Relaxed structures from a DFT study of interstitial Pd in GeSi3 (P-4m2)

They can include metastable forms and reference structures, such as a clean host or a free molecule. Learned potentials proposed many of the starting structures, and made any amorphous part.

A periodic cell (Ge12PdSi36, charge +1, net moment 1 μB), relaxed in HSE06:
49
Lattice="-3.8855 -7.7711 -5.4926 3.8855 -7.7711 5.4926 -7.7711 3.8855 5.4926" pbc="T T T"
Si -1.937 -9.706 -2.729
Si -5.875 -5.837 -2.719
Si -1.94 -5.824 -2.705
Si -1.955 -11.662 -1.406
Si -5.829 -7.782 -1.384
Si -1.938 -7.775 -1.383
Si -5.812 -3.872 -1.406
Si -1.934 -3.87 -1.385
Ge -0.023 -11.622 -0.007
Ge -7.771 -7.77 0.006
Ge -3.882 -7.77 0.003
Ge -7.747 -3.917 -0.012
Ge -3.876 -3.881 -0.001
Ge 0.005 -3.879 0.009
Ge -0.017 -0.033 -0.003
Si -3.884 -9.717 1.387
Si 0.006 -9.698 1.412
Si -7.783 -5.837 1.417
Si -3.875 -5.826 1.389
Si -0.001 -5.826 1.408
Si 0.01 -1.95 1.43
Si -3.865 -1.943 1.398
Si -0.055 -13.593 1.467
Si -7.719 -1.944 1.465
Si -5.83 -9.711 2.712
Si -1.945 -9.715 2.729
Si -5.821 -5.775 2.705
Si -1.944 -5.826 2.744
Si 1.941 -9.715 2.753
Si -5.78 -1.938 2.77
Si -1.938 -1.943 2.754
Si -5.827 -11.721 4.031
Si -5.838 -7.704 4.026
Si -1.932 -7.78 4.077
Si 1.938 -7.764 4.085
Si -5.825 -3.884 4.102
Si -1.943 -3.892 4.092
Si -5.826 0.001 4.11
Pd -5.829 -9.721 5.489
Ge -3.868 -7.752 5.472
Ge 0.003 -7.778 5.488
Ge -7.765 -3.875 5.495
Ge -3.883 -3.893 5.486
Ge -0.005 -3.892 5.491
Si -3.905 -5.828 6.901
Si -0.009 -5.836 6.88
Si -3.894 -1.951 6.89
Si -1.95 -5.879 8.198
Si -5.829 -1.94 8.234

A periodic cell (Ge12PdSi36), relaxed in HSE06:
49
Lattice="-3.8855 -7.7711 -5.4926 3.8855 -7.7711 5.4926 -7.7711 3.8855 5.4926" pbc="T T T"
Si -1.941 -9.73 -2.741
Si -5.885 -5.859 -2.699
Si -1.943 -5.842 -2.723
Si -1.964 -11.678 -1.414
Si -5.831 -7.807 -1.379
Si -1.941 -7.79 -1.402
Si -5.81 -3.9 -1.402
Si -1.936 -3.9 -1.397
Ge -0.047 -11.653 0.006
Ge -7.765 -7.795 0.03
Ge -3.876 -7.793 0.007
Ge -0.001 -7.783 0.005
Ge -7.721 -3.925 0.025
Ge -3.872 -3.905 0.007
Ge 0.005 -3.903 0.008
Ge -0.036 -0.039 0.003
Si -3.883 -9.738 1.392
Si -0.006 -9.722 1.4
Si -7.763 -5.858 1.419
Si -3.875 -5.849 1.4
Si 0.001 -5.845 1.4
Si -3.862 -1.965 1.402
Si 0.009 -1.966 1.405
Si -0.097 -13.618 1.451
Si -7.67 -1.967 1.473
Si -5.828 -9.734 2.729
Si -1.946 -9.734 2.746
Si 1.931 -9.738 2.748
Si 1.938 -5.85 2.749
Si -5.814 -5.823 2.745
Si -1.937 -5.85 2.752
Si -5.758 -1.961 2.806
Si -1.931 -1.965 2.756
Si -5.813 -11.707 4.063
Si -5.834 -7.759 4.057
Si -1.933 -7.796 4.084
Si 1.929 -7.794 4.078
Si -5.815 -3.91 4.116
Si -1.947 -3.911 4.093
Si -5.811 -0.015 4.118
Ge -3.848 -7.777 5.509
Ge 0.001 -7.797 5.502
Ge -3.879 -3.915 5.511
Ge -0.009 -3.912 5.496
Pd -5.814 -9.726 5.645
Si -0.016 -5.854 6.89
Si -3.893 -5.849 6.907
Si -3.894 -1.973 6.897
Si -1.948 -5.873 8.238

A periodic cell (Ge12PdSi36, charge +2), relaxed in HSE06:
49
Lattice="-3.8855 -7.7711 -5.4926 3.8855 -7.7711 5.4926 -7.7711 3.8855 5.4926" pbc="T T T"
Si -1.934 -9.706 -2.721
Si -5.873 -5.84 -2.729
Si -1.939 -5.825 -2.695
Si -1.954 -11.667 -1.398
Si -5.826 -7.782 -1.378
Si -1.937 -7.779 -1.37
Si -5.81 -3.87 -1.403
Si -1.936 -3.868 -1.372
Ge -0.015 -11.616 -0.018
Ge -7.77 -7.765 -0.006
Ge -3.883 -7.769 0
Ge -7.753 -3.922 -0.032
Ge -3.878 -3.877 -0.003
Ge 0.002 -3.877 0.008
Ge -0.012 -0.044 -0.011
Si -3.881 -9.717 1.392
Si 0.013 -9.698 1.424
Si -7.791 -5.837 1.426
Si -3.876 -5.826 1.39
Si -0.006 -5.829 1.418
Si 0.013 -1.952 1.45
Si -3.863 -1.942 1.406
Si -0.043 -13.591 1.479
Si -7.733 -1.941 1.476
Si -5.828 -9.712 2.703
Si -1.942 -9.716 2.721
Si -5.823 -5.765 2.688
Si -1.949 -5.822 2.738
Si 1.945 -9.716 2.757
Si -5.786 -1.937 2.757
Si -1.939 -1.942 2.755
Si -5.832 -11.73 4.034
Si -5.838 -7.695 4.026
Si -1.929 -7.78 4.078
Si 1.938 -7.76 4.093
Si -5.828 -3.886 4.106
Si -1.939 -3.894 4.098
Si -5.833 0 4.118
Pd -5.828 -9.723 5.474
Ge 0.003 -7.78 5.484
Ge -3.871 -7.749 5.453
Ge -7.763 -3.875 5.49
Ge -3.881 -3.891 5.475
Ge -0.003 -3.893 5.487
Si -3.91 -5.827 6.909
Si -0.01 -5.835 6.883
Si -3.894 -1.951 6.898
Si -1.951 -5.891 8.185
Si -5.831 -1.939 8.228

A periodic cell (Ge12PdSi36, charge +4), relaxed in HSE06:
49
Lattice="-3.8855 -7.7711 -5.4926 3.8855 -7.7711 5.4926 -7.7711 3.8855 5.4926" pbc="T T T"
Pd -2.782 -7.766 -3.505
Si -5.879 -5.807 -2.725
Si -1.974 -11.731 -1.356
Si -5.811 -7.778 -1.418
Si -5.853 -3.865 -1.372
Si -1.942 -7.746 -1.27
Si -1.992 -3.788 -1.324
Ge -3.907 -7.777 0.015
Ge -7.79 -3.876 0.028
Ge -3.931 -3.895 0.023
Si -3.884 -9.725 1.415
Si -0.013 -9.737 1.436
Si -7.707 -5.86 1.388
Si -3.872 -5.835 1.414
Si -0.015 -5.848 1.404
Si -0.102 -2.014 1.389
Si -7.713 -1.914 1.419
Si -3.902 -1.939 1.405
Si -0.069 -13.494 1.458
Si -5.823 -9.71 2.716
Si -9.621 -5.968 2.708
Si -5.791 -5.852 2.741
Si -1.944 -5.84 2.735
Si -1.995 -1.964 2.744
Si -1.954 -9.709 2.753
Si -5.803 -1.941 2.753
Si -9.595 -1.825 2.8
Si -5.797 -11.656 4.056
Si -5.802 -7.796 4.086
Si -1.954 -7.772 4.096
Si 1.828 -7.747 4.074
Si -5.792 -3.898 4.063
Si -1.945 -3.91 4.085
Si -5.784 0.016 4.078
Ge -7.75 -7.732 5.431
Ge -7.725 -0.067 5.426
Ge -3.885 -7.752 5.488
Ge -0.042 -7.762 5.516
Ge -7.694 -3.922 5.466
Ge -3.877 -3.9 5.477
Ge -0.029 -3.874 5.487
Ge -3.858 -0.03 5.468
Si -3.881 -5.829 6.903
Si -0.022 -5.814 6.896
Si -3.875 -1.964 6.882
Si -5.826 -5.812 8.214
Si -1.946 -5.829 8.221
Si -5.829 -1.937 8.178
Ge -3.917 -3.904 10.782

A periodic cell (Ge12PdSi36, charge +3, net moment 1 μB), relaxed in HSE06:
49
Lattice="-3.8855 -7.7711 -5.4926 3.8855 -7.7711 5.4926 -7.7711 3.8855 5.4926" pbc="T T T"
Pd -2.766 -7.766 -3.517
Si -5.872 -5.808 -2.73
Si -5.805 -7.778 -1.417
Si -5.856 -3.872 -1.373
Si -1.972 -11.719 -1.347
Si -1.935 -7.751 -1.277
Si -1.986 -3.806 -1.327
Ge -3.899 -7.768 0.02
Ge -7.797 -3.883 0.026
Ge -3.928 -3.892 0.023
Si -0.059 -13.493 1.448
Si -3.884 -9.721 1.415
Si -0.019 -9.736 1.429
Si -7.716 -5.866 1.392
Si -3.872 -5.828 1.422
Si -0.007 -5.829 1.41
Si -0.07 -2.036 1.407
Si -7.727 -1.915 1.412
Si -3.896 -1.941 1.407
Si -5.826 -9.709 2.72
Si -9.632 -5.967 2.724
Si -5.799 -5.841 2.743
Si -1.938 -5.83 2.742
Si -1.978 -1.964 2.746
Si -5.808 -1.944 2.746
Si -1.956 -9.713 2.755
Si -9.623 -1.813 2.781
Si -5.804 -11.664 4.05
Si -5.804 -7.787 4.08
Si -1.952 -7.768 4.091
Si 1.836 -7.758 4.064
Si -5.797 -3.893 4.075
Si -1.947 -3.901 4.097
Si -5.789 0.007 4.074
Ge -7.749 -7.743 5.433
Ge -7.734 -0.047 5.425
Ge -3.883 -7.759 5.48
Ge -0.039 -7.769 5.507
Ge -7.705 -3.905 5.479
Ge -3.88 -3.898 5.486
Ge -0.028 -3.878 5.497
Ge -3.857 -0.022 5.464
Si -3.888 -5.834 6.895
Si -0.018 -5.822 6.894
Si -3.873 -1.954 6.88
Si -5.833 -5.828 8.209
Si -1.948 -5.838 8.212
Si -5.823 -1.93 8.19
Ge -3.925 -3.911 10.788

A periodic cell (Ge12PdSi36, charge +1, net moment 1 μB), relaxed in DD-RSH-CAM:
49
Lattice="-3.8855 -7.7711 -5.4926 3.8855 -7.7711 5.4926 -7.7711 3.8855 5.4926" pbc="T T T"
Si -1.938 -9.706 -2.732
Si -5.873 -5.837 -2.721
Si -1.94 -5.824 -2.708
Si -1.956 -11.66 -1.41
Si -5.829 -7.782 -1.389
Si -1.938 -7.774 -1.389
Si -5.811 -3.874 -1.409
Si -1.932 -3.87 -1.39
Ge -0.024 -11.621 -0.007
Ge -7.77 -7.771 0.006
Ge -3.882 -7.771 0.002
Ge -7.745 -3.917 -0.011
Ge -3.873 -3.88 -0.002
Ge 0.007 -3.879 0.009
Ge -0.017 -0.034 -0.005
Si -3.885 -9.717 1.395
Si 0.003 -9.699 1.418
Si -7.781 -5.837 1.421
Si -3.874 -5.826 1.395
Si 0 -5.826 1.414
Si -3.867 -1.942 1.405
Si 0.008 -1.949 1.434
Si -0.054 -13.594 1.467
Si -7.72 -1.943 1.466
Si -5.832 -9.712 2.713
Si -1.947 -9.715 2.732
Si -5.821 -5.778 2.705
Si -1.943 -5.826 2.743
Si 1.942 -5.826 2.743
Si 1.939 -9.715 2.751
Si -5.783 -1.937 2.77
Si -1.939 -1.944 2.754
Si -5.825 -11.72 4.031
Si -5.837 -7.705 4.026
Si -1.933 -7.778 4.075
Si 1.939 -7.766 4.081
Si -5.826 -3.885 4.098
Si -1.945 -3.892 4.088
Si -5.824 0.002 4.105
Pd -5.829 -9.721 5.488
Ge -3.868 -7.75 5.473
Ge 0.003 -7.779 5.487
Ge -7.766 -3.876 5.495
Ge -3.884 -3.893 5.487
Ge -0.006 -3.892 5.489
Si -3.904 -5.828 6.906
Si -0.009 -5.836 6.885
Si -3.895 -1.952 6.896
Si -1.95 -5.876 8.198

A periodic cell (Ge12PdSi36), relaxed in DD-RSH-CAM:
49
Lattice="-3.8855 -7.7711 -5.4926 3.8855 -7.7711 5.4926 -7.7711 3.8855 5.4926" pbc="T T T"
Si -1.94 -9.73 -2.741
Si -5.886 -5.859 -2.698
Si -1.944 -5.842 -2.723
Si -1.964 -11.677 -1.419
Si -5.83 -7.807 -1.385
Si -1.94 -7.79 -1.407
Si -5.81 -3.9 -1.406
Si -1.935 -3.9 -1.402
Ge -0.047 -11.653 0.006
Ge -7.764 -7.795 0.031
Ge -3.876 -7.793 0.007
Ge -0.001 -7.782 0.005
Ge -7.721 -3.925 0.025
Ge -3.871 -3.905 0.007
Ge 0.006 -3.902 0.009
Ge -0.035 -0.039 0.003
Si -3.884 -9.738 1.398
Si -0.007 -9.722 1.405
Si -7.763 -5.857 1.424
Si -3.875 -5.849 1.404
Si 0.001 -5.845 1.405
Si -3.862 -1.965 1.407
Si 0.009 -1.965 1.41
Si -0.096 -13.619 1.455
Si -7.671 -1.966 1.477
Si -5.829 -9.734 2.73
Si -1.946 -9.735 2.747
Si 1.931 -9.738 2.748
Si -5.814 -5.823 2.745
Si -1.937 -5.85 2.751
Si 1.937 -5.851 2.75
Si -5.758 -1.961 2.807
Si -1.93 -1.966 2.755
Si -5.813 -11.707 4.059
Si -5.834 -7.759 4.054
Si -1.932 -7.795 4.079
Si 1.929 -7.795 4.073
Si -5.815 -3.91 4.111
Si -1.947 -3.911 4.087
Si -5.81 -0.014 4.113
Ge -3.847 -7.777 5.509
Ge 0.001 -7.797 5.502
Ge -3.878 -3.915 5.511
Ge -0.009 -3.911 5.496
Pd -5.814 -9.726 5.643
Si -0.017 -5.854 6.895
Si -3.893 -5.849 6.911
Si -3.895 -1.973 6.902
Si -1.948 -5.872 8.238

A periodic cell (Ge12PdSi36, charge +2), relaxed in DD-RSH-CAM:
49
Lattice="-3.8855 -7.7711 -5.4926 3.8855 -7.7711 5.4926 -7.7711 3.8855 5.4926" pbc="T T T"
Si -1.935 -9.705 -2.724
Si -5.87 -5.84 -2.731
Si -1.939 -5.825 -2.699
Si -1.954 -11.664 -1.403
Si -5.826 -7.781 -1.384
Si -1.937 -7.777 -1.376
Si -5.809 -3.872 -1.407
Si -1.934 -3.868 -1.378
Ge -0.016 -11.616 -0.018
Ge -7.77 -7.766 -0.005
Ge -3.883 -7.77 -0.001
Ge -7.75 -3.922 -0.03
Ge -3.876 -3.877 -0.005
Ge 0.004 -3.876 0.008
Ge -0.012 -0.044 -0.013
Si -3.884 -9.718 1.4
Si 0.009 -9.699 1.429
Si -7.789 -5.837 1.431
Si -3.875 -5.826 1.396
Si -0.004 -5.828 1.423
Si -3.865 -1.942 1.413
Si -0.042 -13.592 1.479
Si 0.011 -1.95 1.454
Si -7.733 -1.94 1.477
Si -5.83 -9.712 2.704
Si -1.944 -9.715 2.724
Si -5.822 -5.768 2.689
Si -1.948 -5.823 2.738
Si 1.943 -9.716 2.754
Si -5.788 -1.936 2.758
Si -1.94 -1.943 2.754
Si -5.83 -11.729 4.033
Si -5.838 -7.697 4.025
Si -1.93 -7.778 4.076
Si 1.939 -7.762 4.089
Si -5.828 -3.886 4.101
Si -1.941 -3.894 4.094
Si -5.831 0.002 4.113
Pd -5.827 -9.723 5.473
Ge 0.004 -7.781 5.481
Ge -3.871 -7.747 5.454
Ge -7.763 -3.876 5.489
Ge -3.883 -3.892 5.476
Ge -0.004 -3.893 5.485
Si -3.909 -5.827 6.915
Si -0.009 -5.836 6.889
Si -3.895 -1.951 6.903
Si -1.951 -5.888 8.185
Si -5.831 -1.939 8.229

A periodic cell (Ge12PdSi36, charge +4), relaxed in DD-RSH-CAM:
49
Lattice="-3.8855 -7.7711 -5.4926 3.8855 -7.7711 5.4926 -7.7711 3.8855 5.4926" pbc="T T T"
Pd -2.784 -7.765 -3.503
Si -5.873 -5.805 -2.727
Si -1.973 -11.732 -1.361
Si -5.809 -7.777 -1.427
Si -5.857 -3.864 -1.375
Si -1.934 -7.748 -1.277
Si -1.99 -3.786 -1.328
Ge -3.902 -7.779 0.01
Ge -7.793 -3.875 0.032
Ge -3.932 -3.897 0.022
Si -3.884 -9.724 1.42
Si -0.012 -9.74 1.441
Si -7.713 -5.861 1.396
Si -3.873 -5.837 1.416
Si -0.015 -5.847 1.406
Si -0.096 -2.014 1.39
Si -7.719 -1.913 1.429
Si -3.901 -1.939 1.411
Si -0.063 -13.491 1.459
Si -5.824 -9.712 2.716
Si -9.628 -5.968 2.712
Si -5.792 -5.855 2.739
Si -1.944 -5.842 2.733
Si -1.989 -1.966 2.74
Si -1.953 -9.71 2.753
Si -5.803 -1.94 2.753
Si -9.602 -1.824 2.803
Si -5.803 -11.654 4.058
Si -5.801 -7.797 4.081
Si -1.953 -7.772 4.092
Si 1.827 -7.746 4.066
Si -5.793 -3.899 4.055
Si -1.945 -3.911 4.077
Si -5.784 0.018 4.074
Ge -7.751 -7.732 5.429
Ge -7.726 -0.068 5.425
Ge -3.884 -7.753 5.489
Ge -0.04 -7.761 5.518
Ge -7.69 -3.924 5.469
Ge -3.877 -3.902 5.476
Ge -0.03 -3.874 5.486
Ge -3.854 -0.03 5.466
Si -3.881 -5.829 6.91
Si -0.021 -5.812 6.904
Si -3.876 -1.964 6.886
Si -5.827 -5.812 8.215
Si -1.945 -5.825 8.223
Si -5.831 -1.936 8.177
Ge -3.925 -3.901 10.789

A periodic cell (Ge12PdSi36, charge +3, net moment 1 μB), relaxed in DD-RSH-CAM:
49
Lattice="-3.8855 -7.7711 -5.4926 3.8855 -7.7711 5.4926 -7.7711 3.8855 5.4926" pbc="T T T"
Pd -2.766 -7.767 -3.517
Si -5.864 -5.801 -2.737
Si -5.789 -7.775 -1.431
Si -5.867 -3.87 -1.37
Si -1.973 -11.717 -1.348
Si -1.918 -7.753 -1.286
Si -1.986 -3.807 -1.327
Ge -3.885 -7.771 0.015
Ge -7.808 -3.884 0.036
Ge -3.931 -3.892 0.022
Si -0.052 -13.497 1.438
Si -3.884 -9.719 1.42
Si -0.016 -9.741 1.428
Si -7.723 -5.871 1.399
Si -3.872 -5.831 1.423
Si -0.008 -5.826 1.404
Si -0.059 -2.034 1.398
Si -7.737 -1.914 1.423
Si -3.896 -1.943 1.416
Si -5.828 -9.712 2.72
Si -9.639 -5.967 2.732
Si -5.799 -5.847 2.741
Si -1.935 -5.831 2.738
Si -1.968 -1.966 2.739
Si -5.81 -1.942 2.748
Si -1.953 -9.715 2.755
Si -9.634 -1.814 2.791
Si -5.816 -11.661 4.056
Si -5.802 -7.79 4.081
Si -1.948 -7.768 4.088
Si 1.828 -7.756 4.053
Si -5.797 -3.896 4.07
Si -1.95 -3.901 4.09
Si -5.785 0.01 4.075
Ge -7.749 -7.746 5.431
Ge -7.734 -0.043 5.422
Ge -3.878 -7.761 5.482
Ge -0.039 -7.769 5.512
Ge -7.698 -3.908 5.486
Ge -3.881 -3.897 5.486
Ge -0.031 -3.875 5.497
Ge -3.841 -0.023 5.457
Si -3.891 -5.833 6.9
Si -0.018 -5.818 6.9
Si -3.878 -1.952 6.884
Si -5.835 -5.831 8.213
Si -1.95 -5.834 8.215
Si -5.829 -1.926 8.189
Ge -3.942 -3.907 10.793
